Relaxed structures: P4/mbm Ta3B2(100) on Fm-3m Cu(111)

4 cells of Ta3B2(100) on 15 of Cu(111), with [012] along [3-41]; the film is strained by +2.3% and −0.1% in the plane and −0.3% along its normal. The learned potential PET-MAD placed the film on the substrate, for up to three pairs of terminations. DFT then relaxed up to 6 Å on each side of the interface, with the rest of the substrate held and the rest of the film rigid, and the same atoms of each slab alone.

The interface (32 B, 90 Cu and 48 Ta atoms), relaxed in r2SCAN+rVV10:
170
Lattice="-2.5239 8.7432 0 -8.8338 -2.1858 0 0 0 38.4" pbc="T T F"
Cu -7.571 -1.462 7.555
Cu -8.833 0.724 7.555
Cu -6.309 0.724 7.555
Cu -3.785 0.724 7.555
Cu -1.261 0.724 7.555
Cu -10.095 2.909 7.555
Cu -7.571 2.909 7.555
Cu -5.047 2.909 7.555
Cu -2.523 2.909 7.555
Cu -8.833 5.095 7.555
Cu -6.309 5.095 7.555
Cu -3.785 5.095 7.555
Cu -7.571 7.281 7.555
Cu -5.047 7.281 7.555
Cu -2.523 7.281 7.555
Cu -8.834 -0.734 9.582
Cu -6.31 -0.734 9.582
Cu -3.786 -0.734 9.582
Cu -7.572 1.452 9.582
Cu -5.048 1.452 9.582
Cu -2.524 1.452 9.582
Cu -8.834 3.638 9.582
Cu -6.31 3.638 9.582
Cu -3.786 3.638 9.582
Cu -1.262 3.638 9.582
Cu -10.096 5.823 9.582
Cu -7.572 5.824 9.582
Cu -5.048 5.824 9.582
Cu -2.524 5.824 9.582
Cu -3.786 8.009 9.582
Cu -8.829 -2.184 11.615
Cu -7.567 0.002 11.615
Cu -5.043 0.002 11.615
Cu -2.519 0.002 11.615
Cu -8.829 2.188 11.615
Cu -6.305 2.188 11.615
Cu -3.781 2.188 11.615
Cu -1.257 2.188 11.615
Cu -10.091 4.374 11.615
Cu -7.567 4.374 11.615
Cu -5.043 4.374 11.615
Cu -2.519 4.374 11.615
Cu -8.829 6.559 11.615
Cu -6.305 6.559 11.615
Cu -3.781 6.559 11.615
Cu -7.508 -1.5 13.642
Cu -8.764 0.713 13.614
Cu -3.792 0.748 13.631
Cu -1.236 0.735 13.643
Cu -2.506 2.929 13.642
Cu -8.816 5.048 13.649
Cu -5.043 7.311 13.645
Cu -2.556 7.259 13.641
Cu -6.27 0.711 13.702
Cu -10.08 2.909 13.689
Cu -7.547 2.903 13.731
Cu -5.044 2.918 13.722
Cu -6.294 5.072 13.682
Cu -3.788 5.095 13.672
Cu -7.543 7.264 13.664
Cu -8.689 -0.801 15.609
Cu -2.564 1.462 15.624
Cu -1.105 3.524 15.617
Cu -10.173 5.673 15.604
Cu -3.77 -0.641 15.674
Cu -3.722 3.646 15.729
Cu -7.609 5.764 15.669
Cu -5.09 5.942 15.682
Cu -3.793 8.105 15.734
Cu -6.209 -0.748 15.778
Cu -7.482 1.436 15.777
Cu -5.024 1.5 15.805
Cu -8.83 3.57 15.844
Cu -2.541 5.763 15.767
Cu -6.284 3.636 15.895
Cu -1.222 1.731 17.517
Cu -9.217 6.35 17.558
Cu -7.659 -0.139 17.718
Cu -1.994 4.101 17.672
Cu -4.804 4.667 17.654
Cu -3.728 6.757 17.704
Cu -6.873 6.913 17.663
Cu -3.638 2.281 17.855
Cu -7.564 4.558 17.889
Cu -2.727 -0.058 17.956
Cu -5.285 0.455 18.023
Cu -8.344 2.234 18.005
Cu -10.113 4.194 17.992
Cu -5.927 2.861 18.635
Cu -2.559 8.687 18.789
B -6.963 1.074 19.4
B -4.108 -0.626 19.489
B -9.86 2.692 19.492
B -3.796 6.536 19.634
Ta -6.394 -1.333 19.818
Ta -9.33 0.36 19.8
Ta -3.364 4.157 19.832
Ta -6.079 5.723 19.813
Ta -2 -0.134 20.626
Ta -4.779 1.477 20.585
Ta -7.7 3.165 20.581
Ta -10.483 4.766 20.64
B -8.505 -1.602 21.065
B -2.529 2.217 21.117
B -5.365 3.835 21.13
B -8.181 5.481 21.119
Ta -7.293 0.499 21.698
Ta -1.315 4.326 21.744
Ta -6.961 7.585 21.741
Ta -4.134 5.969 21.779
B -6.058 2.634 22.346
B -3.204 1.014 22.384
B -8.885 4.295 22.386
B -2.888 8.126 22.378
Ta -0.897 1.74 22.838
Ta -9.41 6.658 22.84
Ta -3.745 3.364 22.852
Ta -6.582 5.002 22.85
Ta -5.305 0.662 23.699
Ta -8.142 2.299 23.699
Ta -2.144 6.125 23.714
Ta -4.991 7.769 23.712
B -7.627 -0.084 24.134
B -1.632 3.737 24.147
B -7.315 7.019 24.146
B -4.473 5.378 24.157
Ta -2.872 1.594 24.816
Ta -5.711 3.233 24.816
Ta -8.551 4.872 24.816
Ta -2.556 8.697 24.816
B -4.11 -0.549 25.487
B -6.95 1.09 25.487
B -9.789 2.729 25.487
B -3.795 6.554 25.487
Ta -6.429 -1.287 25.896
Ta -9.268 0.353 25.896
Ta -3.274 4.178 25.896
Ta -6.113 5.817 25.896
Ta -2.013 -0.195 26.797
Ta -4.852 1.444 26.797
Ta -7.692 3.084 26.797
Ta -10.531 4.723 26.797
B -8.531 -1.651 27.19
B -2.537 2.175 27.19
B -5.376 3.814 27.19
B -8.216 5.453 27.19
Ta -7.281 0.516 27.89
Ta -1.287 4.341 27.89
Ta -4.126 5.98 27.89
Ta -6.965 7.619 27.89
B -3.232 0.97 28.607
B -6.071 2.609 28.607
B -8.911 4.249 28.607
B -2.916 8.074 28.607
Ta -0.921 1.693 28.948
Ta -3.761 3.333 28.948
Ta -6.6 4.972 28.948
Ta -9.44 6.611 28.948
Ta -5.325 0.628 29.863
Ta -8.165 2.267 29.863
Ta -2.17 6.093 29.863
Ta -5.01 7.732 29.863
B -7.683 -0.175 30.071
B -1.688 3.65 30.071
B -4.528 5.289 30.071
B -7.367 6.928 30.071
Ta -8.797 -2.111 30.898
Ta -2.803 1.714 30.898
Ta -5.642 3.353 30.898
Ta -8.482 4.993 30.898

The strained slab of P4/mbm Ta3B2(100) alone (32 B and 48 Ta atoms), relaxed in r2SCAN+rVV10:
80
Lattice="-2.5239 8.7432 0 -8.8338 -2.1858 0 0 0 25.6" pbc="T T F"
B -4.113 -0.566 7.13
B -6.952 1.073 7.13
B -9.791 2.713 7.13
B -3.797 6.538 7.13
Ta -6.342 -1.148 7.366
Ta -9.181 0.491 7.366
Ta -3.187 4.316 7.366
Ta -6.026 5.955 7.366
Ta -1.983 -0.156 8.108
Ta -4.823 1.483 8.108
Ta -7.662 3.123 8.108
Ta -10.501 4.762 8.108
B -8.491 -1.591 8.579
B -2.496 2.234 8.579
B -5.336 3.873 8.579
B -8.175 5.512 8.579
Ta -7.28 0.506 9.312
Ta -1.286 4.331 9.312
Ta -4.125 5.97 9.312
Ta -6.964 7.61 9.312
B -3.196 1.021 9.874
B -6.036 2.661 9.874
B -8.875 4.3 9.874
B -2.881 8.125 9.874
Ta -0.901 1.718 10.359
Ta -3.74 3.358 10.359
Ta -6.58 4.997 10.359
Ta -9.419 6.636 10.359
Ta -5.285 0.681 11.243
Ta -8.125 2.321 11.243
Ta -2.131 6.146 11.243
Ta -4.97 7.785 11.243
B -7.622 -0.086 11.681
B -1.627 3.739 11.681
B -4.466 5.379 11.681
B -7.306 7.018 11.681
Ta -2.862 1.6 12.347
Ta -5.701 3.239 12.347
Ta -8.541 4.878 12.347
Ta -2.546 8.704 12.347
B -4.1 -0.543 13.018
B -6.94 1.096 13.018
B -9.779 2.735 13.018
B -3.785 6.561 13.018
Ta -6.419 -1.281 13.427
Ta -9.258 0.359 13.427
Ta -3.264 4.184 13.427
Ta -6.103 5.823 13.427
Ta -2.003 -0.189 14.328
Ta -4.842 1.45 14.328
Ta -7.682 3.09 14.328
Ta -10.521 4.729 14.328
B -8.521 -1.645 14.721
B -2.527 2.181 14.721
B -5.366 3.82 14.721
B -8.206 5.459 14.721
Ta -7.271 0.522 15.421
Ta -1.277 4.347 15.421
Ta -4.116 5.986 15.421
Ta -6.955 7.625 15.421
B -3.222 0.976 16.138
B -6.061 2.615 16.138
B -8.901 4.255 16.138
B -2.906 8.08 16.138
Ta -0.911 1.699 16.479
Ta -3.751 3.339 16.479
Ta -6.59 4.978 16.479
Ta -9.43 6.617 16.479
Ta -5.315 0.634 17.394
Ta -8.155 2.273 17.394
Ta -2.16 6.099 17.394
Ta -5 7.738 17.394
B -7.673 -0.169 17.602
B -1.679 3.656 17.602
B -4.518 5.295 17.602
B -7.357 6.934 17.602
Ta -8.787 -2.105 18.429
Ta -2.793 1.72 18.429
Ta -5.632 3.36 18.429
Ta -8.472 4.999 18.429

The interface (32 B, 90 Cu and 48 Ta atoms), relaxed in r2SCAN+rVV10:
170
Lattice="-2.5239 8.7432 0 -8.8338 -2.1858 0 0 0 38.4" pbc="T T F"
Cu -7.571 -1.462 7.623
Cu -8.833 0.724 7.623
Cu -6.309 0.724 7.623
Cu -3.785 0.724 7.623
Cu -1.261 0.724 7.623
Cu -10.095 2.909 7.623
Cu -7.571 2.909 7.623
Cu -5.047 2.909 7.623
Cu -2.523 2.909 7.623
Cu -8.833 5.095 7.623
Cu -6.309 5.095 7.623
Cu -3.785 5.095 7.623
Cu -7.571 7.281 7.623
Cu -5.047 7.281 7.623
Cu -2.523 7.281 7.623
Cu -8.834 -0.734 9.651
Cu -6.31 -0.734 9.651
Cu -3.786 -0.734 9.651
Cu -7.572 1.452 9.651
Cu -5.048 1.452 9.651
Cu -2.524 1.452 9.651
Cu -8.834 3.638 9.651
Cu -6.31 3.638 9.651
Cu -3.786 3.638 9.651
Cu -1.262 3.638 9.651
Cu -10.096 5.823 9.651
Cu -7.572 5.824 9.651
Cu -5.048 5.824 9.651
Cu -2.524 5.824 9.651
Cu -3.786 8.009 9.651
Cu -8.829 -2.184 11.684
Cu -7.567 0.002 11.684
Cu -5.043 0.002 11.684
Cu -2.519 0.002 11.684
Cu -8.829 2.188 11.684
Cu -6.305 2.188 11.684
Cu -3.781 2.188 11.684
Cu -1.257 2.188 11.684
Cu -10.091 4.374 11.684
Cu -7.567 4.374 11.684
Cu -5.043 4.374 11.684
Cu -2.519 4.374 11.684
Cu -8.829 6.559 11.684
Cu -6.305 6.559 11.684
Cu -3.781 6.559 11.684
Cu -7.568 -1.466 13.735
Cu -8.825 0.742 13.737
Cu -6.268 0.72 13.682
Cu -1.275 0.768 13.671
Cu -10.045 2.893 13.72
Cu -7.551 2.937 13.741
Cu -5.044 2.937 13.744
Cu -3.759 5.082 13.704
Cu -7.534 7.264 13.73
Cu -5.04 7.279 13.695
Cu -2.484 7.288 13.729
Cu -3.757 0.718 13.769
Cu -2.514 2.925 13.791
Cu -8.83 5.125 13.799
Cu -6.328 5.1 13.754
Cu -3.794 8.117 15.611
Cu -6.248 -0.77 15.675
Cu -8.911 -0.745 15.707
Cu -7.472 1.449 15.672
Cu -5.011 1.498 15.738
Cu -5.019 5.793 15.676
Cu -2.426 5.769 15.677
Cu -3.737 -0.785 15.843
Cu -3.817 3.638 15.844
Cu -8.802 3.662 15.8
Cu -2.515 1.482 15.886
Cu -1.257 3.621 15.933
Cu -6.306 3.7 15.875
Cu -7.59 5.843 15.954
Cu -10.121 5.884 15.981
Cu -3.665 6.697 17.375
Cu -7.598 -0.164 17.492
Cu -5.111 0.088 17.677
Cu -8.555 2.119 17.691
Cu -2.448 -0.046 17.913
Cu -6.154 2.286 17.891
Cu -10.087 4.289 17.912
Cu -2.766 4.402 17.894
Cu -6.028 6.201 17.889
Cu -3.663 2.116 17.97
Cu -7.638 4.369 18.033
Cu -8.782 6.618 18.246
Cu -1.13 2.186 18.259
Cu -11.316 6.478 18.294
Cu -5.086 4.085 18.994
Ta -4.157 -0.881 19.787
Ta -7.04 0.678 19.769
Ta -9.837 2.415 19.801
Ta -3.768 6.351 19.77
B -3.22 4.08 20.118
B -6.017 5.69 20.12
B -6.367 -1.457 20.262
B -9.233 0.198 20.252
Ta -1.638 0.265 20.531
Ta -4.529 1.823 20.508
Ta -7.308 3.429 20.52
Ta -10.107 5.163 20.527
B -2.559 5.202 21.437
B -5.373 6.827 21.432
B -5.706 -0.296 21.462
B -8.556 1.351 21.46
Ta -8.069 -1.089 21.844
Ta -2.103 2.756 21.808
Ta -4.909 4.38 21.791
Ta -7.716 5.998 21.813
Ta -6.47 1.676 22.648
Ta -3.624 0.053 22.652
Ta -9.296 3.33 22.655
Ta -3.3 7.168 22.662
B -1.334 0.754 23.063
B -4.171 2.397 23.052
B -6.993 4.027 23.054
B -9.838 5.662 23.063
Ta -6.065 -0.916 23.778
Ta -8.917 0.731 23.778
Ta -2.918 4.562 23.766
Ta -5.746 6.195 23.767
B -2.001 -0.412 24.407
B -4.838 1.226 24.406
B -7.674 2.863 24.407
B -10.513 4.503 24.408
Ta -8.513 -1.864 24.844
Ta -2.519 1.962 24.844
Ta -5.359 3.601 24.844
Ta -8.198 5.24 24.844
Ta -4.096 -0.771 25.739
Ta -6.936 0.868 25.739
Ta -9.775 2.507 25.739
Ta -3.781 6.333 25.739
B -6.414 -1.507 26.163
B -9.254 0.132 26.163
B -3.259 3.958 26.163
B -6.099 5.597 26.163
Ta -1.654 0.179 26.811
Ta -4.493 1.819 26.811
Ta -7.333 3.458 26.811
Ta -10.172 5.097 26.811
B -5.738 -0.335 27.506
B -8.578 1.304 27.506
B -2.583 5.129 27.506
B -5.423 6.769 27.506
Ta -8.045 -1.055 27.926
Ta -2.05 2.771 27.926
Ta -4.89 4.41 27.926
Ta -7.729 6.049 27.926
Ta -3.636 0.024 28.774
Ta -6.475 1.663 28.774
Ta -9.315 3.303 28.774
Ta -3.32 7.128 28.774
B -1.274 0.838 29.151
B -4.114 2.477 29.151
B -6.953 4.117 29.151
B -9.793 5.756 29.151
Ta -6.069 -0.913 30.024
Ta -8.909 0.726 30.024
Ta -2.915 4.552 30.024
Ta -5.754 6.191 30.024
B -1.946 -0.323 30.349
B -4.785 1.316 30.349
B -7.625 2.955 30.349
B -10.464 4.595 30.349
Ta -8.6 -2.013 30.813
Ta -2.606 1.812 30.813
Ta -5.445 3.451 30.813
Ta -8.284 5.091 30.813

The strained slab of P4/mbm Ta3B2(100) alone (32 B and 48 Ta atoms), relaxed in r2SCAN+rVV10:
80
Lattice="-2.5239 8.7432 0 -8.8338 -2.1858 0 0 0 25.6" pbc="T T F"
Ta -4.144 -0.844 7.283
Ta -6.983 0.795 7.283
Ta -9.823 2.434 7.283
Ta -3.828 6.259 7.283
B -6.319 -1.333 7.731
B -9.158 0.306 7.731
B -3.164 4.131 7.731
B -6.003 5.771 7.731
Ta -1.62 0.248 8.069
Ta -4.459 1.888 8.069
Ta -7.299 3.527 8.069
Ta -10.138 5.167 8.069
B -5.664 -0.2 8.954
B -8.504 1.439 8.954
B -2.51 5.265 8.954
B -5.349 6.904 8.954
Ta -8.051 -1.054 9.311
Ta -2.056 2.771 9.311
Ta -4.896 4.41 9.311
Ta -7.735 6.049 9.311
Ta -3.605 0.088 10.161
Ta -6.445 1.727 10.161
Ta -9.284 3.367 10.161
Ta -3.29 7.192 10.161
B -1.312 0.781 10.576
B -4.152 2.42 10.576
B -6.991 4.059 10.576
B -9.831 5.699 10.576
Ta -6.059 -0.883 11.276
Ta -8.898 0.756 11.276
Ta -2.904 4.581 11.276
Ta -5.744 6.221 11.276
B -1.985 -0.384 11.926
B -4.824 1.256 11.926
B -7.663 2.895 11.926
B -10.503 4.534 11.926
Ta -8.5 -1.833 12.354
Ta -2.506 1.992 12.354
Ta -5.346 3.632 12.354
Ta -8.185 5.271 12.354
Ta -4.083 -0.741 13.249
Ta -6.923 0.899 13.249
Ta -9.762 2.538 13.249
Ta -3.768 6.363 13.249
B -6.401 -1.476 13.673
B -9.241 0.163 13.673
B -3.246 3.988 13.673
B -6.086 5.628 13.673
Ta -1.641 0.21 14.321
Ta -4.48 1.849 14.321
Ta -7.32 3.489 14.321
Ta -10.159 5.128 14.321
B -5.725 -0.304 15.016
B -8.565 1.335 15.016
B -2.57 5.16 15.016
B -5.41 6.799 15.016
Ta -8.032 -1.024 15.436
Ta -2.037 2.801 15.436
Ta -4.877 4.441 15.436
Ta -7.716 6.08 15.436
Ta -3.623 0.055 16.284
Ta -6.462 1.694 16.284
Ta -9.302 3.333 16.284
Ta -3.307 7.159 16.284
B -1.261 0.869 16.661
B -4.101 2.508 16.661
B -6.94 4.147 16.661
B -9.78 5.787 16.661
Ta -6.056 -0.882 17.534
Ta -8.896 0.757 17.534
Ta -2.902 4.582 17.534
Ta -5.741 6.222 17.534
B -1.933 -0.293 17.859
B -4.772 1.347 17.859
B -7.612 2.986 17.859
B -10.451 4.625 17.859
Ta -8.587 -1.982 18.323
Ta -2.593 1.843 18.323
Ta -5.432 3.482 18.323
Ta -8.272 5.121 18.323

The interface (32 B, 90 Cu and 48 Ta atoms), relaxed in r2SCAN+rVV10:
170
Lattice="-2.5239 8.7432 0 -8.8338 -2.1858 0 0 0 38.4" pbc="T T F"
Cu -7.571 -1.462 7.572
Cu -8.833 0.724 7.572
Cu -6.309 0.724 7.572
Cu -3.785 0.724 7.572
Cu -1.261 0.724 7.572
Cu -10.095 2.909 7.572
Cu -7.571 2.909 7.572
Cu -5.047 2.909 7.572
Cu -2.523 2.909 7.572
Cu -8.833 5.095 7.572
Cu -6.309 5.095 7.572
Cu -3.785 5.095 7.572
Cu -7.571 7.281 7.572
Cu -5.047 7.281 7.572
Cu -2.523 7.281 7.572
Cu -8.834 -0.734 9.599
Cu -6.31 -0.734 9.599
Cu -3.786 -0.734 9.599
Cu -7.572 1.452 9.599
Cu -5.048 1.452 9.599
Cu -2.524 1.452 9.599
Cu -8.834 3.638 9.599
Cu -6.31 3.638 9.599
Cu -3.786 3.638 9.599
Cu -1.262 3.638 9.599
Cu -10.096 5.823 9.599
Cu -7.572 5.824 9.599
Cu -5.048 5.824 9.599
Cu -2.524 5.824 9.599
Cu -3.786 8.009 9.599
Cu -8.829 -2.184 11.632
Cu -7.567 0.002 11.632
Cu -5.043 0.002 11.632
Cu -2.519 0.002 11.632
Cu -8.829 2.188 11.632
Cu -6.305 2.188 11.632
Cu -3.781 2.188 11.632
Cu -1.257 2.188 11.632
Cu -10.091 4.374 11.632
Cu -7.567 4.374 11.632
Cu -5.043 4.374 11.632
Cu -2.519 4.374 11.632
Cu -8.829 6.559 11.632
Cu -6.305 6.559 11.632
Cu -3.781 6.559 11.632
Cu -3.754 0.726 13.609
Cu -1.204 0.717 13.619
Cu -3.837 5.067 13.633
Cu -2.42 7.224 13.618
Cu -7.547 -1.46 13.714
Cu -8.834 0.731 13.701
Cu -6.323 0.715 13.723
Cu -9.999 2.867 13.674
Cu -7.554 2.904 13.713
Cu -5.037 2.92 13.69
Cu -8.77 5.069 13.744
Cu -6.289 5.153 13.66
Cu -7.598 7.295 13.683
Cu -4.998 7.291 13.697
Cu -2.512 2.952 13.793
Cu -2.54 5.539 15.49
Cu -3.825 -0.749 15.625
Cu -2.421 1.291 15.608
Cu -4.948 1.402 15.613
Cu -6.36 3.778 15.635
Cu -3.469 7.954 15.57
Cu -8.807 -0.64 15.708
Cu -7.641 1.483 15.787
Cu -9.915 5.921 15.758
Cu -7.442 5.902 15.768
Cu -4.946 5.926 15.866
Cu -6.299 -0.655 16.008
Cu -8.896 3.618 15.998
Cu -3.874 3.572 15.966
Cu -1.323 3.568 16.168
Cu -6.087 2.308 17.388
Cu -2.18 6.676 17.383
Cu -4.834 8.159 17.365
Cu -8.787 -1.792 17.745
Cu -2.782 2.086 17.734
Cu -5.404 4.534 17.827
Cu -8.535 5.331 17.762
Cu -4.586 0.23 17.853
Cu -3.086 4.405 18.343
Cu -9.351 0.545 18.395
Cu -6.455 -1.129 18.528
Cu -6.451 6.601 18.452
Cu -9.724 2.937 18.866
Cu -3.98 6.615 19.011
Cu -7.103 1.144 19.062
Ta -4.661 2.252 19.501
Ta -7.372 3.804 19.462
Ta -1.869 0.495 19.554
Ta -10.314 5.439 19.596
B -5.83 0.062 20.31
B -8.671 1.72 20.29
B -2.649 5.534 20.287
B -5.526 7.197 20.357
Ta -8.22 -0.765 20.681
Ta -2.208 3.069 20.659
Ta -5.053 4.733 20.689
Ta -7.902 6.326 20.713
Ta -3.773 0.409 21.549
Ta -6.585 2.053 21.573
Ta -9.413 3.674 21.553
Ta -3.438 7.501 21.582
B -1.457 1.109 21.939
B -4.287 2.762 21.93
B -7.123 4.387 21.928
B -9.973 6.025 21.956
Ta -6.216 -0.593 22.616
Ta -9.059 1.052 22.606
Ta -3.049 4.869 22.609
Ta -5.909 6.515 22.624
B -2.139 -0.071 23.308
B -4.975 1.571 23.307
B -7.809 3.202 23.305
B -10.65 4.836 23.308
Ta -8.651 -1.522 23.726
Ta -2.656 2.305 23.719
Ta -5.487 3.946 23.726
Ta -8.333 5.577 23.73
Ta -4.233 -0.429 24.609
Ta -7.071 1.207 24.605
Ta -9.91 2.844 24.608
Ta -3.917 6.669 24.609
B -6.548 -1.164 25.032
B -9.387 0.475 25.032
B -3.393 4.3 25.032
B -6.233 5.94 25.032
Ta -1.792 0.517 25.703
Ta -4.631 2.157 25.703
Ta -7.471 3.796 25.703
Ta -10.31 5.435 25.703
B -5.867 0.017 26.354
B -8.706 1.657 26.354
B -2.712 5.482 26.354
B -5.551 7.121 26.354
Ta -8.197 -0.74 26.794
Ta -2.202 3.085 26.794
Ta -5.042 4.724 26.794
Ta -7.881 6.364 26.794
Ta -3.761 0.385 27.673
Ta -6.601 2.024 27.673
Ta -9.44 3.664 27.673
Ta -3.446 7.489 27.673
B -1.452 1.103 28.155
B -4.292 2.743 28.155
B -7.131 4.382 28.155
B -9.971 6.021 28.155
Ta -6.205 -0.569 28.721
Ta -9.045 1.07 28.721
Ta -3.051 4.895 28.721
Ta -5.89 6.535 28.721
B -2.157 -0.114 29.43
B -4.996 1.525 29.43
B -7.836 3.164 29.43
B -10.675 4.804 29.43
Ta -8.657 -1.538 29.929
Ta -2.663 2.287 29.929
Ta -5.502 3.927 29.929
Ta -8.342 5.566 29.929
Ta -4.284 -0.513 30.677
Ta -7.124 1.126 30.677
Ta -9.963 2.765 30.677
Ta -3.969 6.59 30.677
B -6.52 -1.109 30.879
B -9.359 0.53 30.879
B -3.365 4.355 30.879
B -6.205 5.995 30.879

The strained slab of P4/mbm Ta3B2(100) alone (32 B and 48 Ta atoms), relaxed in r2SCAN+rVV10:
80
Lattice="-2.5239 8.7432 0 -8.8338 -2.1858 0 0 0 25.6" pbc="T T F"
Ta -1.845 0.388 7.156
Ta -4.685 2.027 7.156
Ta -7.524 3.667 7.156
Ta -10.364 5.306 7.156
B -5.799 0.097 7.953
B -8.639 1.736 7.953
B -2.645 5.561 7.953
B -5.484 7.201 7.953
Ta -8.161 -0.715 8.165
Ta -2.167 3.11 8.165
Ta -5.006 4.75 8.165
Ta -7.846 6.389 8.165
Ta -3.729 0.404 9.119
Ta -6.568 2.044 9.119
Ta -9.408 3.683 9.119
Ta -3.414 7.508 9.119
B -1.415 1.135 9.442
B -4.254 2.774 9.442
B -7.093 4.413 9.442
B -9.933 6.053 9.442
Ta -6.206 -0.608 10.166
Ta -9.046 1.032 10.166
Ta -3.051 4.857 10.166
Ta -5.891 6.496 10.166
B -2.113 -0.074 10.882
B -4.952 1.565 10.882
B -7.791 3.204 10.882
B -10.631 4.844 10.882
Ta -8.63 -1.527 11.259
Ta -2.636 2.298 11.259
Ta -5.475 3.938 11.259
Ta -8.315 5.577 11.259
Ta -4.211 -0.431 12.156
Ta -7.051 1.209 12.156
Ta -9.89 2.848 12.156
Ta -3.896 6.673 12.156
B -6.528 -1.164 12.585
B -9.367 0.475 12.585
B -3.373 4.3 12.585
B -6.212 5.939 12.585
Ta -1.771 0.517 13.255
Ta -4.611 2.156 13.255
Ta -7.45 3.796 13.255
Ta -10.29 5.435 13.255
B -5.846 0.017 13.906
B -8.685 1.656 13.906
B -2.691 5.481 13.906
B -5.53 7.121 13.906
Ta -8.176 -0.74 14.347
Ta -2.182 3.085 14.347
Ta -5.021 4.724 14.347
Ta -7.861 6.364 14.347
Ta -3.741 0.385 15.225
Ta -6.58 2.024 15.225
Ta -9.42 3.663 15.225
Ta -3.425 7.489 15.225
B -1.432 1.103 15.707
B -4.271 2.743 15.707
B -7.111 4.382 15.707
B -9.95 6.021 15.707
Ta -6.185 -0.569 16.273
Ta -9.024 1.07 16.273
Ta -3.03 4.895 16.273
Ta -5.869 6.534 16.273
B -2.136 -0.115 16.983
B -4.976 1.525 16.983
B -7.815 3.164 16.983
B -10.655 4.803 16.983
Ta -8.637 -1.538 17.481
Ta -2.642 2.287 17.481
Ta -5.482 3.926 17.481
Ta -8.321 5.566 17.481
Ta -4.263 -0.514 18.229
Ta -7.103 1.126 18.229
Ta -9.942 2.765 18.229
Ta -3.948 6.59 18.229
B -6.499 -1.109 18.431
B -9.339 0.53 18.431
B -3.344 4.355 18.431
B -6.184 5.994 18.431
